Relaxed point defects in YZr4N6 (Cmcm)

Each is one defect in a periodic cell, named by the atoms that it adds and removes. Nearby atoms may have rearranged, and its site needn't be the most stable one. Unless it was free, the lattice is the bulk crystal's, which may come from another functional.

Bi in place of one Zr atom (BiN60Y10Zr39), relaxed in r2SCAN:
110
Lattice="-8.007 -5.357 0 0 -10.714 0 0 -21.428 16.3619" pbc="T T T"
N -8.005 -16.065 0.019
N -6.402 -10.701 0.007
N -3.2 -10.708 0.013
N -4.802 -5.351 0.013
N -1.599 -5.344 0.007
Zr -6.401 -14.66 0.804
Zr -8.005 -9.304 0.803
Zr -4.8 -9.308 0.801
Zr -1.602 -9.303 0.804
Zr -3.203 -3.952 0.8
N -1.599 -13.157 1.342
N -6.403 -7.8 1.341
N -8.005 -13.154 1.354
N -4.8 -13.157 1.353
N -3.202 -7.799 1.353
Zr -8.005 -17.202 2.266
Zr -6.403 -11.848 2.268
Zr -3.199 -11.847 2.263
Zr -4.804 -6.49 2.263
Zr -1.6 -6.492 2.268
N -6.403 -15.695 2.62
N -3.201 -15.692 2.613
N -8.005 -10.335 2.613
N -4.801 -10.335 2.614
N -1.6 -10.338 2.621
Y -6.404 -19.819 4.092
N -8.004 -18.149 4.079
N -4.805 -18.144 4.081
Y -8.005 -14.471 4.094
Y -4.803 -14.464 4.095
Y -1.598 -14.462 4.092
N -6.405 -12.786 4.086
N -3.198 -12.787 4.081
Y -3.2 -9.107 4.096
N -1.597 -7.429 4.086
N -8.005 -21.064 5.559
N -4.803 -21.065 5.556
N -6.4 -15.698 5.553
N -3.199 -15.709 5.557
N -1.602 -10.341 5.553
Zr -6.395 -22.57 5.911
Zr -8.005 -17.202 5.917
Zr -4.808 -17.208 5.907
Zr -1.606 -17.213 5.911
Zr -3.195 -11.852 5.907
N -8.005 -23.876 6.83
N -6.398 -18.539 6.805
N -3.206 -18.527 6.799
N -4.797 -13.171 6.799
N -1.604 -13.182 6.805
Zr -8.005 -20.031 7.367
Zr -4.805 -20.021 7.371
Zr -1.603 -20.033 7.397
Zr -6.399 -14.675 7.397
Zr -3.197 -14.664 7.371
N -8.005 -16.139 8.086
N -6.406 -21.441 8.172
N -3.195 -21.435 8.154
N -4.808 -16.078 8.155
N -1.596 -16.084 8.172
Zr -8.004 -22.828 8.938
Zr -4.781 -22.818 8.955
Zr -1.592 -22.839 8.951
Zr -6.411 -17.482 8.952
Zr -3.221 -17.461 8.954
N -6.315 -24.283 9.425
N -1.686 -18.925 9.428
N -3.21 -24.359 9.492
N -8.005 -18.987 9.509
N -4.793 -19.002 9.492
Zr -4.772 -25.662 10.429
Zr -6.412 -20.291 10.429
Zr -3.23 -20.306 10.429
Zr -1.591 -14.933 10.428
Bi -8.005 -25.669 10.597
N -6.254 -27.28 10.81
N -1.749 -21.924 10.81
N -8.004 -21.814 10.785
N -4.813 -21.783 10.78
N -3.19 -16.427 10.78
N -6.402 -30.091 12.276
Y -8.005 -28.432 12.312
Y -4.793 -28.401 12.299
N -4.833 -24.717 12.261
N -1.601 -24.734 12.276
Y -6.397 -22.975 12.304
Y -3.209 -23.044 12.299
N -3.169 -19.36 12.261
Y -1.606 -17.617 12.302
N -8.005 -24.564 12.472
N -8.005 -32.485 13.777
N -6.412 -27.153 13.762
N -3.205 -27.146 13.763
N -4.797 -21.789 13.763
N -1.59 -21.796 13.762
Zr -6.402 -30.99 14.122
Zr -3.192 -30.992 14.1
Zr -4.811 -25.635 14.1
Zr -1.601 -25.633 14.122
Zr -8.005 -25.636 14.174
N -8.005 -29.674 15.014
N -4.795 -29.678 15.014
N -3.208 -24.322 15.015
N -1.615 -29.685 15.067
N -6.388 -24.328 15.067
Zr -8.005 -33.528 15.589
Zr -4.802 -33.536 15.584
Zr -6.399 -28.176 15.584
Zr -3.2 -28.179 15.583
Zr -1.603 -22.819 15.584

Bi in place of one N atom (BiN59Y10Zr40), relaxed in r2SCAN:
110
Lattice="-8.007 -5.357 0 0 -10.714 0 0 -21.428 16.3619" pbc="T T T"
Zr -6.367 -14.63 0.701
Zr -1.64 -9.273 0.701
Zr -4.811 -9.32 0.757
Zr -3.196 -3.963 0.757
Zr 0 -3.976 0.765
N -1.616 -13.143 1.151
N -6.391 -7.786 1.151
N -4.774 -13.158 1.3
N -3.233 -7.801 1.3
N 0 -7.802 1.264
Zr 0 -11.71 1.682
Zr -6.409 -11.929 2.222
Zr -1.598 -6.572 2.222
Zr -3.162 -11.883 2.267
Zr -4.845 -6.526 2.267
N -6.355 -15.637 2.514
N -1.652 -10.28 2.514
N -3.225 -15.751 2.574
N -4.782 -10.394 2.574
N 0 -5.045 2.577
Y -6.292 -20.139 4.09
N -4.819 -18.216 4.09
Y -1.715 -14.782 4.09
Y -4.845 -14.48 4.09
N -3.188 -12.859 4.09
N -6.429 -12.808 4.09
Bi 0 -12.537 4.09
Y 0 -9.279 4.09
Y -3.162 -9.123 4.09
N -1.578 -7.451 4.09
N -4.782 -21.108 5.607
N -3.225 -15.751 5.607
N 0 -15.759 5.604
N -6.355 -15.637 5.667
N -1.652 -10.28 5.667
Zr -4.845 -17.24 5.914
Zr -3.162 -11.883 5.914
Zr -6.409 -22.643 5.959
Zr -1.598 -17.286 5.959
Zr 0 -11.71 6.499
N -3.233 -18.515 6.88
N 0 -18.516 6.917
N -4.774 -13.158 6.88
N -6.391 -18.5 7.03
N -1.616 -13.143 7.03
Zr -4.811 -20.034 7.424
Zr -3.196 -14.677 7.424
Zr 0 -14.69 7.416
Zr -1.64 -19.987 7.48
Zr -6.367 -14.63 7.48
N -6.41 -21.426 8.214
N -1.597 -16.069 8.214
N -3.216 -21.405 8.266
N 0 -21.34 8.337
N -4.791 -16.048 8.266
Zr -4.807 -22.81 9.007
Zr -3.2 -17.453 9.007
Zr 0 -17.467 9.009
Zr -1.655 -22.851 9.087
Zr -6.352 -17.494 9.087
N -6.399 -24.304 9.579
N -3.211 -24.319 9.59
N -4.796 -18.962 9.59
N -1.608 -18.947 9.579
N 0 -13.609 9.611
Zr -4.794 -25.636 10.465
Zr -6.412 -20.296 10.471
Zr -3.213 -20.279 10.465
Zr 0 -20.288 10.47
Zr -1.595 -14.939 10.471
N -4.805 -21.79 10.821
N -3.202 -16.433 10.821
N 0 -16.43 10.819
N -6.406 -27.127 10.854
N -1.601 -21.77 10.854
N -6.395 -30.061 12.271
Y -4.794 -28.385 12.271
N -4.804 -24.69 12.271
N -1.612 -24.704 12.271
Y -6.406 -23.035 12.271
Y -3.213 -23.028 12.271
Y 0 -23.046 12.271
N -3.203 -19.333 12.271
N 0 -19.318 12.271
Y -1.601 -17.678 12.271
N -6.406 -27.127 13.689
N -3.202 -27.147 13.722
N 0 -27.144 13.724
N -4.805 -21.79 13.722
N -1.601 -21.77 13.689
Zr -6.412 -31.01 14.072
Zr -3.213 -30.993 14.078
Zr -1.595 -25.653 14.072
Zr -4.794 -25.636 14.078
Zr 0 -20.288 14.072
N 0 -24.323 14.932
N -4.796 -29.676 14.953
N -1.608 -29.661 14.964
N -6.399 -24.304 14.964
N -3.211 -24.319 14.953
Zr -4.807 -33.524 15.536
Zr -6.352 -28.208 15.456
Zr -3.2 -28.167 15.536
Zr 0 -28.181 15.534
Zr -1.655 -22.851 15.456
N 0 -21.34 16.206
N -6.41 -32.14 16.329
N -3.216 -32.118 16.277
N -4.791 -26.762 16.277
N -1.597 -26.783 16.329

Ag in place of one Y atom (AgN60Y9Zr40), relaxed in r2SCAN:
110
Lattice="-8.007 -5.357 0 0 -10.714 0 0 -21.428 16.3619" pbc="T T T"
Zr -6.409 -14.671 0.78
Zr -8.005 -9.297 0.792
Zr -4.798 -9.331 0.78
Zr -1.594 -9.314 0.781
Zr -3.205 -3.974 0.78
N -8.005 -13.122 1.231
N -4.811 -13.171 1.32
N -1.595 -13.166 1.337
N -6.408 -7.809 1.337
N -3.191 -7.814 1.321
Zr -8.004 -17.129 2.322
Zr -6.423 -11.864 2.258
Zr -3.228 -11.874 2.27
Zr -4.773 -6.517 2.27
Zr -1.58 -6.508 2.257
N -6.334 -15.761 2.542
N -1.669 -10.404 2.542
N -3.203 -15.713 2.594
N -4.799 -10.356 2.594
N -8.004 -10.339 2.602
Y -6.38 -19.843 4.091
N -8.005 -18.158 4.091
N -4.78 -18.182 4.091
Ag -8.003 -14.479 4.093
Y -4.924 -14.47 4.091
Y -1.623 -14.487 4.091
N -3.222 -12.825 4.091
N -6.348 -12.709 4.091
Y -3.077 -9.113 4.092
N -1.652 -7.353 4.091
N -8.005 -21.054 5.581
N -4.799 -21.07 5.589
N -6.334 -15.761 5.64
N -3.204 -15.713 5.588
N -1.669 -10.405 5.64
Zr -6.423 -22.578 5.925
Zr -4.774 -17.231 5.912
Zr -1.58 -17.221 5.925
Zr -8.004 -17.13 5.86
Zr -3.228 -11.874 5.912
N -6.408 -18.523 6.845
N -1.595 -13.166 6.846
N -3.191 -18.529 6.861
N -4.811 -13.172 6.862
N -8.005 -23.836 6.953
Zr -8.005 -20.011 7.39
Zr -4.798 -20.045 7.402
Zr -1.594 -20.028 7.402
Zr -6.409 -14.671 7.403
Zr -3.204 -14.688 7.403
N -8.005 -26.779 8.195
N -6.403 -21.404 8.205
N -3.209 -21.419 8.216
N -4.794 -16.062 8.216
N -1.6 -16.047 8.205
Zr -8.005 -22.824 8.979
Zr -4.805 -22.826 8.981
Zr -1.603 -22.823 8.963
Zr -6.399 -17.466 8.963
Zr -3.198 -17.469 8.982
N -3.201 -24.324 9.536
N -8.005 -18.967 9.529
N -4.802 -18.967 9.536
N -6.399 -24.328 9.554
N -1.603 -18.97 9.555
Zr -8.005 -25.646 10.45
Zr -4.803 -25.647 10.447
Zr -6.406 -20.29 10.448
Zr -3.2 -20.29 10.447
Zr -1.596 -14.933 10.448
N -6.404 -27.153 10.794
N -8.005 -21.774 10.813
N -4.808 -21.793 10.803
N -1.599 -21.795 10.794
N -3.195 -16.435 10.803
N -6.404 -30.059 12.272
Y -8.005 -28.386 12.273
Y -4.803 -28.389 12.272
N -8.005 -24.71 12.272
N -4.797 -24.711 12.272
N -1.599 -24.702 12.272
Y -6.402 -23.033 12.272
Y -3.2 -23.032 12.272
N -3.206 -19.354 12.272
Y -1.6 -17.677 12.272
N -8.005 -32.488 13.731
N -3.195 -27.149 13.742
N -4.808 -21.793 13.742
N -6.404 -27.153 13.75
N -1.599 -21.796 13.75
Zr -6.406 -31.004 14.096
Zr -3.199 -31.004 14.097
Zr -8.005 -25.645 14.095
Zr -4.803 -25.647 14.097
Zr -1.596 -25.647 14.096
N -8.005 -29.681 15.016
N -4.802 -29.681 15.008
N -1.603 -29.684 14.989
N -6.399 -24.327 14.99
N -3.201 -24.324 15.008
Zr -8.005 -33.538 15.566
Zr -4.805 -33.54 15.563
Zr -6.399 -28.18 15.582
Zr -3.198 -28.183 15.562
Zr -1.603 -22.822 15.582
N -6.403 -32.118 16.34
N -3.209 -32.133 16.328
N -8.005 -26.779 16.35
N -4.794 -26.776 16.329
N -1.6 -26.761 16.34

Ag in place of one Zr atom (AgN60Y10Zr39), relaxed in r2SCAN:
110
Lattice="-8.007 -5.357 0 0 -10.714 0 0 -21.428 16.3619" pbc="T T T"
N -8.005 -16.057 0.001
N -6.401 -10.704 0.012
N -3.199 -10.702 0
N -4.803 -5.345 0
N -1.602 -5.347 0.012
Zr -6.405 -14.665 0.798
Zr -8.005 -9.3 0.799
Zr -4.803 -9.308 0.79
Zr -1.598 -9.308 0.799
Zr -3.2 -3.951 0.79
N -8.005 -13.154 1.34
N -4.802 -13.158 1.343
N -1.597 -13.152 1.342
N -6.405 -7.795 1.342
N -3.201 -7.801 1.343
Zr -8.005 -17.193 2.286
Zr -3.2 -11.85 2.274
Zr -6.402 -11.838 2.264
Zr -4.803 -6.494 2.274
Zr -1.601 -6.481 2.264
N -6.403 -15.694 2.614
N -3.204 -15.693 2.606
N -8.005 -10.331 2.615
N -4.799 -10.336 2.606
N -1.6 -10.337 2.613
Y -6.398 -19.824 4.119
N -8.005 -18.148 4.095
N -4.804 -18.14 4.088
Y -4.803 -14.454 4.084
Y -1.604 -14.467 4.119
N -6.379 -12.762 4.078
N -3.198 -12.783 4.088
Y -3.2 -9.096 4.084
N -1.624 -7.404 4.078
Y -8.005 -14.413 4.172
N -4.773 -21.038 5.544
N -3.23 -15.681 5.544
N -8.005 -21.057 5.582
N -6.398 -15.739 5.568
N -1.604 -10.381 5.568
Zr -6.428 -22.575 5.94
Zr -8.005 -17.211 5.926
Zr -4.791 -17.172 5.924
Zr -1.575 -17.218 5.941
Zr -3.212 -11.815 5.923
N -8.004 -24.003 6.565
N -6.401 -18.535 6.843
N -3.178 -18.512 6.829
N -4.825 -13.155 6.829
N -1.602 -13.178 6.843
Zr -8.004 -20.086 7.437
Zr -4.769 -20.015 7.38
Zr -1.558 -20.001 7.399
Zr -3.233 -14.658 7.379
Zr -6.444 -14.644 7.399
N -6.313 -21.334 8.117
N -1.689 -15.977 8.117
N -3.237 -21.477 8.163
N -8.004 -16.091 8.185
N -4.765 -16.12 8.163
Zr -4.878 -22.847 8.949
Zr -3.125 -17.489 8.949
Zr -1.619 -22.84 8.956
Zr -6.383 -17.484 8.956
Ag -8.004 -22.893 9.181
N -6.277 -24.487 9.48
N -3.231 -24.311 9.527
N -1.726 -19.13 9.48
N -8.004 -18.995 9.52
N -4.771 -18.954 9.527
Zr -4.773 -25.68 10.443
Zr -8.004 -25.628 10.39
Zr -6.45 -20.351 10.448
Zr -3.229 -20.323 10.444
Zr -1.553 -14.993 10.448
N -6.405 -27.157 10.78
N -4.853 -21.824 10.786
N -1.598 -21.801 10.78
N -3.149 -16.467 10.786
N -8.005 -21.646 11.056
N -8.005 -24.711 12.245
N -6.396 -30.048 12.276
Y -8.005 -28.384 12.257
Y -4.797 -28.409 12.258
N -4.794 -24.725 12.276
N -1.606 -24.691 12.276
Y -3.206 -23.053 12.258
Y -6.409 -23.022 12.308
N -3.209 -19.368 12.276
Y -1.593 -17.666 12.307
N -8.005 -32.488 13.797
N -6.406 -27.143 13.752
N -3.199 -27.147 13.757
N -4.804 -21.79 13.757
N -1.597 -21.786 13.752
Zr -6.407 -30.982 14.092
Zr -3.203 -31.001 14.095
Zr -8.005 -25.635 14.08
Zr -4.8 -25.644 14.094
Zr -1.596 -25.625 14.092
N -8.005 -29.672 15.024
N -4.8 -29.676 15.021
N -1.598 -29.676 15.009
N -6.405 -24.319 15.009
N -3.202 -24.319 15.021
Zr -8.005 -33.53 15.589
Zr -4.801 -33.531 15.575
Zr -6.405 -28.169 15.574
Zr -3.201 -28.174 15.574
Zr -1.598 -22.812 15.574

Ag in place of one N atom (AgN59Y10Zr40), relaxed in r2SCAN:
110
Lattice="-8.007 -5.357 0 0 -10.714 0 0 -21.428 16.3619" pbc="T T T"
Zr -1.656 -9.251 0.744
Zr -6.385 -14.64 0.757
Zr -8.001 -9.324 0.775
Zr -4.82 -9.323 0.767
Zr -3.206 -3.961 0.777
N -6.415 -7.792 1.225
N -4.803 -13.177 1.339
N -1.609 -13.164 1.307
N -3.217 -7.809 1.334
N -0.011 -7.808 1.312
Zr -0.118 -11.737 1.858
Zr -6.417 -11.91 2.23
Zr -4.771 -6.507 2.186
Zr -3.23 -11.869 2.257
Zr -1.592 -6.51 2.263
N -6.402 -15.682 2.574
N -3.198 -15.696 2.615
N -4.798 -10.357 2.602
N -1.617 -10.336 2.557
N -0.002 -4.977 2.612
Y -6.342 -20.089 4.091
N -4.813 -18.167 4.091
Ag -6.945 -17.409 4.091
Y -4.791 -14.483 4.091
Y -1.593 -14.514 4.092
N -6.409 -12.797 4.091
N -3.153 -12.808 4.091
Y -0.015 -9.165 4.091
Y -3.202 -9.123 4.092
N -1.599 -7.453 4.091
N -4.799 -21.071 5.581
N -6.401 -15.682 5.608
N -3.198 -15.696 5.567
N -0.002 -15.691 5.57
N -1.617 -10.337 5.625
Zr -1.592 -17.224 5.92
Zr -3.23 -11.869 5.926
Zr -6.417 -22.624 5.953
Zr -4.771 -17.221 5.998
Zr -0.118 -11.737 6.325
N -3.217 -18.523 6.848
N -4.803 -13.178 6.844
N -0.011 -18.522 6.87
N -1.609 -13.165 6.875
N -6.415 -18.506 6.957
Zr -8.001 -20.038 7.408
Zr -4.82 -20.038 7.415
Zr -1.656 -19.965 7.439
Zr -3.206 -14.675 7.406
Zr -6.385 -14.64 7.426
N -6.418 -21.437 8.189
N -3.22 -21.423 8.229
N -0.013 -21.436 8.2
N -4.801 -16.082 8.195
N -1.602 -16.073 8.197
Zr -4.812 -22.824 8.994
Zr -6.386 -17.515 9.03
Zr -3.208 -17.465 9.004
Zr -0.008 -17.477 8.987
Zr -1.653 -22.858 9.059
N -6.416 -24.347 9.529
N -3.214 -24.341 9.541
N -1.606 -18.985 9.532
N -4.805 -18.981 9.557
N -0.016 -13.623 9.568
Zr -3.224 -20.285 10.45
Zr -4.807 -25.646 10.452
Zr -6.42 -20.296 10.46
Zr -0.002 -20.295 10.454
Zr -1.6 -14.94 10.456
N -6.415 -27.148 10.82
N -4.815 -21.815 10.809
N -1.604 -21.796 10.821
N -3.215 -16.453 10.809
N -0.008 -16.459 10.807
N -6.41 -30.07 12.272
Y -4.807 -28.386 12.273
N -4.812 -24.708 12.272
N -1.617 -24.713 12.272
Y -6.416 -23.027 12.272
Y -3.219 -23.028 12.272
Y -0.006 -23.041 12.273
N -3.208 -19.35 12.272
N -0.007 -19.354 12.272
Y -1.607 -17.674 12.273
N -3.214 -27.167 13.735
N -0.007 -27.173 13.738
N -6.415 -27.148 13.725
N -4.815 -21.815 13.736
N -1.604 -21.796 13.723
Zr -6.42 -31.01 14.085
Zr -3.224 -30.998 14.095
Zr -1.6 -25.653 14.089
Zr -4.807 -25.646 14.093
Zr -0.002 -20.295 14.09
N -4.805 -29.695 14.987
N -1.605 -29.699 15.012
N -6.416 -24.347 15.016
N -3.214 -24.341 15.004
N -0.016 -24.337 14.976
Zr -6.385 -28.229 15.515
Zr -3.208 -28.178 15.541
Zr -1.653 -22.858 15.485
Zr -4.812 -33.537 15.551
Zr -0.008 -28.191 15.558
N -3.22 -32.137 16.315
N -4.801 -26.796 16.349
N -1.602 -26.787 16.347
N -0.013 -21.436 16.346
N -6.418 -32.151 16.355

La in place of one Y atom (LaN60Y9Zr40), relaxed in r2SCAN:
110
Lattice="-8.007 -5.357 0 0 -10.714 0 0 -21.428 16.3619" pbc="T T T"
Zr -6.397 -14.675 0.775
Zr -8.005 -9.312 0.782
Zr -4.801 -9.311 0.781
Zr -1.605 -9.318 0.775
Zr -3.201 -3.954 0.781
N -4.804 -13.161 1.324
N -1.6 -13.167 1.334
N -6.403 -7.81 1.334
N -3.199 -7.804 1.325
N -8.005 -13.17 1.359
Zr -8.005 -17.234 2.241
Zr -6.394 -11.837 2.242
Zr -1.608 -6.48 2.242
Zr -3.2 -11.86 2.259
Zr -4.802 -6.503 2.259
N -6.364 -15.72 2.571
N -3.205 -15.686 2.606
N -1.638 -10.363 2.571
N -8.005 -10.334 2.604
N -4.797 -10.329 2.606
Y -6.409 -19.834 4.091
N -4.812 -18.152 4.091
N -8.005 -18.13 4.091
La -8.005 -14.465 4.091
Y -4.774 -14.473 4.091
Y -1.594 -14.478 4.091
N -3.19 -12.795 4.091
N -6.332 -12.711 4.091
Y -3.229 -9.115 4.091
N -1.67 -7.354 4.091
N -8.005 -21.047 5.579
N -4.797 -21.043 5.577
N -6.364 -15.72 5.611
N -3.205 -15.686 5.577
N -1.639 -10.363 5.611
Zr -6.394 -22.551 5.941
Zr -8.005 -17.234 5.942
Zr -4.802 -17.217 5.923
Zr -1.608 -17.194 5.941
Zr -3.2 -11.86 5.923
N -8.005 -23.884 6.824
N -6.403 -18.524 6.848
N -1.6 -13.167 6.848
N -3.199 -18.518 6.858
N -4.803 -13.161 6.858
Zr -8.005 -20.026 7.401
Zr -4.801 -20.025 7.401
Zr -1.605 -20.032 7.408
Zr -6.397 -14.675 7.408
Zr -3.201 -14.668 7.401
N -8.005 -26.787 8.192
N -6.402 -21.429 8.187
N -3.205 -21.425 8.204
N -4.797 -16.068 8.204
N -1.6 -16.072 8.187
Zr -8.005 -22.83 8.981
Zr -4.799 -22.828 8.98
Zr -1.6 -22.828 8.984
Zr -6.403 -17.471 8.985
Zr -3.203 -17.471 8.98
N -6.405 -24.334 9.533
N -3.199 -24.333 9.534
N -8.005 -18.978 9.532
N -4.803 -18.976 9.533
N -1.597 -18.977 9.533
Zr -8.005 -25.643 10.448
Zr -4.801 -25.645 10.447
Zr -6.403 -20.287 10.448
Zr -3.201 -20.288 10.446
Zr -1.6 -14.93 10.448
N -6.403 -27.158 10.8
N -8.005 -21.801 10.794
N -4.805 -21.799 10.801
N -1.599 -21.801 10.8
N -3.198 -16.442 10.801
N -6.404 -30.067 12.272
Y -8.005 -28.383 12.272
Y -4.801 -28.384 12.272
N -8.005 -24.71 12.272
N -4.801 -24.709 12.272
N -1.598 -24.71 12.272
Y -6.402 -23.028 12.272
Y -3.201 -23.027 12.272
N -3.201 -19.353 12.272
Y -1.6 -17.671 12.272
N -6.404 -27.158 13.744
N -3.198 -27.157 13.744
N -4.805 -21.799 13.744
N -1.599 -21.801 13.744
N -8.005 -32.515 13.75
Zr -6.403 -31.001 14.097
Zr -3.201 -31.002 14.098
Zr -8.005 -25.643 14.097
Zr -4.801 -25.645 14.098
Zr -1.6 -25.644 14.097
N -8.005 -29.692 15.012
N -4.803 -29.69 15.011
N -1.597 -29.691 15.011
N -6.405 -24.334 15.011
N -3.199 -24.334 15.011
Zr -8.005 -33.544 15.564
Zr -4.799 -33.541 15.565
Zr -6.403 -28.185 15.56
Zr -3.203 -28.185 15.565
Zr -1.6 -22.828 15.56
N -3.205 -32.139 16.341
N -4.797 -26.782 16.341
N -6.403 -32.143 16.358
N -8.005 -26.787 16.352
N -1.6 -26.786 16.358

La in place of one Zr atom (LaN60Y10Zr39), relaxed in r2SCAN:
110
Lattice="-8.007 -5.357 0 0 -10.714 0 0 -21.428 16.3619" pbc="T T T"
N -8.004 -16.059 0.028
N -6.402 -10.692 0.013
N -3.198 -10.7 0.017
N -4.804 -5.343 0.017
N -1.6 -5.335 0.013
Zr -6.399 -14.651 0.807
Zr -8.004 -9.294 0.811
Zr -4.8 -9.302 0.803
Zr -1.603 -9.294 0.807
Zr -3.202 -3.945 0.803
N -1.598 -13.15 1.34
N -6.404 -7.793 1.34
N -8.004 -13.144 1.356
N -4.799 -13.15 1.359
N -3.203 -7.793 1.359
Zr -8.004 -17.194 2.267
Zr -6.401 -11.841 2.271
Zr -3.196 -11.841 2.266
Zr -4.806 -6.484 2.266
Zr -1.602 -6.484 2.271
N -6.402 -15.692 2.625
N -3.201 -15.688 2.615
N -8.005 -10.329 2.615
N -4.801 -10.331 2.615
N -1.6 -10.335 2.625
Y -6.404 -19.814 4.1
N -8.005 -18.146 4.078
N -4.805 -18.144 4.078
Y -8.005 -14.47 4.1
Y -4.803 -14.462 4.095
Y -1.599 -14.457 4.099
N -6.405 -12.787 4.082
N -3.198 -12.787 4.078
Y -3.199 -9.105 4.096
N -1.598 -7.43 4.082
N -4.803 -21.073 5.549
N -6.402 -15.707 5.549
N -3.2 -15.716 5.549
N -1.6 -10.35 5.549
N -8.005 -21.072 5.554
Zr -6.398 -22.573 5.905
Zr -8.005 -17.202 5.914
Zr -4.81 -17.208 5.905
Zr -1.605 -17.216 5.905
Zr -3.193 -11.852 5.905
N -8.005 -23.887 6.815
N -6.399 -18.552 6.79
N -3.208 -18.536 6.794
N -4.795 -13.179 6.793
N -1.603 -13.195 6.79
Zr -8.005 -20.037 7.364
Zr -4.805 -20.033 7.364
Zr -1.6 -20.037 7.399
Zr -6.403 -14.68 7.398
Zr -3.198 -14.676 7.364
N -3.199 -21.448 8.142
N -8.005 -16.131 8.114
N -4.804 -16.091 8.142
N -6.404 -21.446 8.16
N -1.599 -16.089 8.16
Zr -1.603 -22.851 8.95
Zr -8.005 -22.832 8.928
Zr -4.799 -22.842 8.942
Zr -6.4 -17.493 8.95
Zr -3.204 -17.485 8.942
N -6.33 -24.316 9.407
N -1.673 -18.959 9.407
N -3.21 -24.381 9.479
N -8.005 -19.008 9.496
N -4.793 -19.024 9.479
Zr -4.753 -25.673 10.413
Zr -6.413 -20.303 10.422
Zr -3.249 -20.317 10.413
Zr -1.591 -14.945 10.421
La -8.005 -25.656 10.64
N -6.242 -27.315 10.781
N -1.76 -21.958 10.781
N -8.005 -21.82 10.78
N -4.821 -21.8 10.772
N -3.182 -16.444 10.772
N -4.848 -24.722 12.248
N -3.154 -19.365 12.248
N -6.396 -30.105 12.274
Y -8.004 -28.467 12.331
Y -4.792 -28.402 12.272
N -1.606 -24.748 12.274
Y -3.21 -23.046 12.273
Y -6.394 -22.944 12.341
Y -1.609 -17.587 12.34
N -8.005 -24.473 12.572
N -8.005 -32.449 13.8
N -6.415 -27.144 13.755
N -3.211 -27.134 13.77
N -4.791 -21.777 13.77
N -1.587 -21.787 13.755
Zr -6.398 -30.976 14.135
Zr -3.188 -30.988 14.093
Zr -4.814 -25.632 14.094
Zr -1.603 -25.619 14.135
Zr -8.005 -25.608 14.191
N -8.005 -29.656 15.006
N -4.792 -29.671 15.021
N -3.21 -24.313 15.021
N -1.628 -29.674 15.09
N -6.374 -24.317 15.089
Zr -8.005 -33.513 15.6
Zr -4.798 -33.53 15.59
Zr -6.399 -28.16 15.584
Zr -3.204 -28.173 15.59
Zr -1.603 -22.803 15.584

La in place of one N atom (LaN59Y10Zr40), relaxed in r2SCAN:
110
Lattice="-8.007 -5.357 0 0 -10.714 0 0 -21.428 16.3619" pbc="T T T"
N -6.402 -10.736 0.001
Zr -6.42 -14.683 0.708
Zr -4.815 -9.306 0.749
Zr -1.607 -9.304 0.715
Zr -8.003 -9.296 0.787
Zr -3.185 -3.923 0.75
N -4.782 -13.175 1.328
N -1.643 -13.209 1.308
N -6.387 -7.835 1.293
N -3.222 -7.804 1.327
N -0.007 -7.812 1.326
Zr -0.049 -11.639 1.708
Zr -4.778 -6.458 2.124
Zr -6.395 -11.918 2.174
Zr -1.598 -6.504 2.215
Zr -3.161 -11.84 2.269
N -6.411 -15.68 2.618
N -3.213 -15.725 2.614
N -4.782 -10.389 2.595
N -1.654 -10.278 2.611
N -0.001 -5.002 2.612
Y -6.285 -20.259 4.09
N -5.01 -18.15 4.091
La -7.244 -17.453 4.093
Y -1.701 -14.631 4.089
Y -4.837 -14.464 4.091
N -3.113 -12.83 4.091
N -6.401 -12.723 4.091
Y -3.209 -9.067 4.091
Y -0.061 -9.031 4.092
N -1.64 -7.375 4.091
N -4.782 -21.102 5.587
N -6.41 -15.68 5.565
N -3.213 -15.725 5.569
N -0.001 -15.715 5.57
N -1.654 -10.278 5.572
Zr -3.161 -11.84 5.913
Zr -6.395 -22.632 6.009
Zr -1.598 -17.217 5.968
Zr -4.777 -17.171 6.059
Zr -0.049 -11.637 6.475
N -6.388 -18.548 6.89
N -3.222 -18.517 6.856
N -0.007 -18.526 6.856
N -4.782 -13.174 6.854
N -1.643 -13.207 6.875
Zr -8.003 -20.01 7.395
Zr -4.815 -20.02 7.433
Zr -3.185 -14.636 7.433
Zr -1.607 -20.017 7.468
Zr -6.42 -14.682 7.475
N -6.402 -21.449 8.181
N -3.207 -21.43 8.217
N -4.802 -16.093 8.19
N -1.604 -16.084 8.188
N -0.004 -21.307 8.41
Zr -4.797 -22.846 8.995
Zr -1.591 -22.831 8.97
Zr -6.434 -17.488 8.974
Zr -3.205 -17.491 9.003
Zr -0.001 -17.479 9.004
N -6.391 -24.302 9.583
N -3.22 -24.35 9.553
N -4.796 -18.991 9.551
N -1.621 -18.935 9.59
N -0.004 -13.637 9.567
Zr -0.001 -20.344 10.433
Zr -4.818 -25.679 10.465
Zr -6.404 -20.305 10.461
Zr -3.197 -20.325 10.467
Zr -1.609 -14.947 10.457
N -6.377 -27.163 10.846
N -4.811 -21.801 10.804
N -1.637 -21.807 10.849
N -3.205 -16.44 10.806
N -0.001 -16.434 10.801
N -6.406 -30.085 12.272
Y -4.814 -28.402 12.272
N -4.805 -24.726 12.273
N -1.608 -24.728 12.272
Y -6.414 -23.086 12.272
Y -3.201 -23.049 12.272
Y -0.005 -23.041 12.272
N -3.213 -19.365 12.272
N -0.004 -19.351 12.273
Y -1.602 -17.729 12.272
N -6.377 -27.164 13.698
N -3.205 -27.154 13.738
N -0.001 -27.149 13.744
N -4.811 -21.801 13.741
N -1.637 -21.808 13.696
Zr -6.404 -31.019 14.083
Zr -3.197 -31.039 14.078
Zr -4.818 -25.68 14.08
Zr -1.609 -25.661 14.087
Zr -0.001 -20.345 14.112
N -4.796 -29.705 14.994
N -1.621 -29.65 14.954
N -3.22 -24.35 14.991
N -0.004 -24.352 14.977
N -6.391 -24.303 14.963
Zr -4.796 -33.561 15.549
Zr -3.205 -28.205 15.542
Zr -0.001 -28.194 15.54
Zr -6.434 -28.203 15.571
Zr -1.591 -22.832 15.574
N -0.004 -21.307 16.136
N -3.207 -32.145 16.327
N -4.802 -26.807 16.355
N -1.605 -26.798 16.356
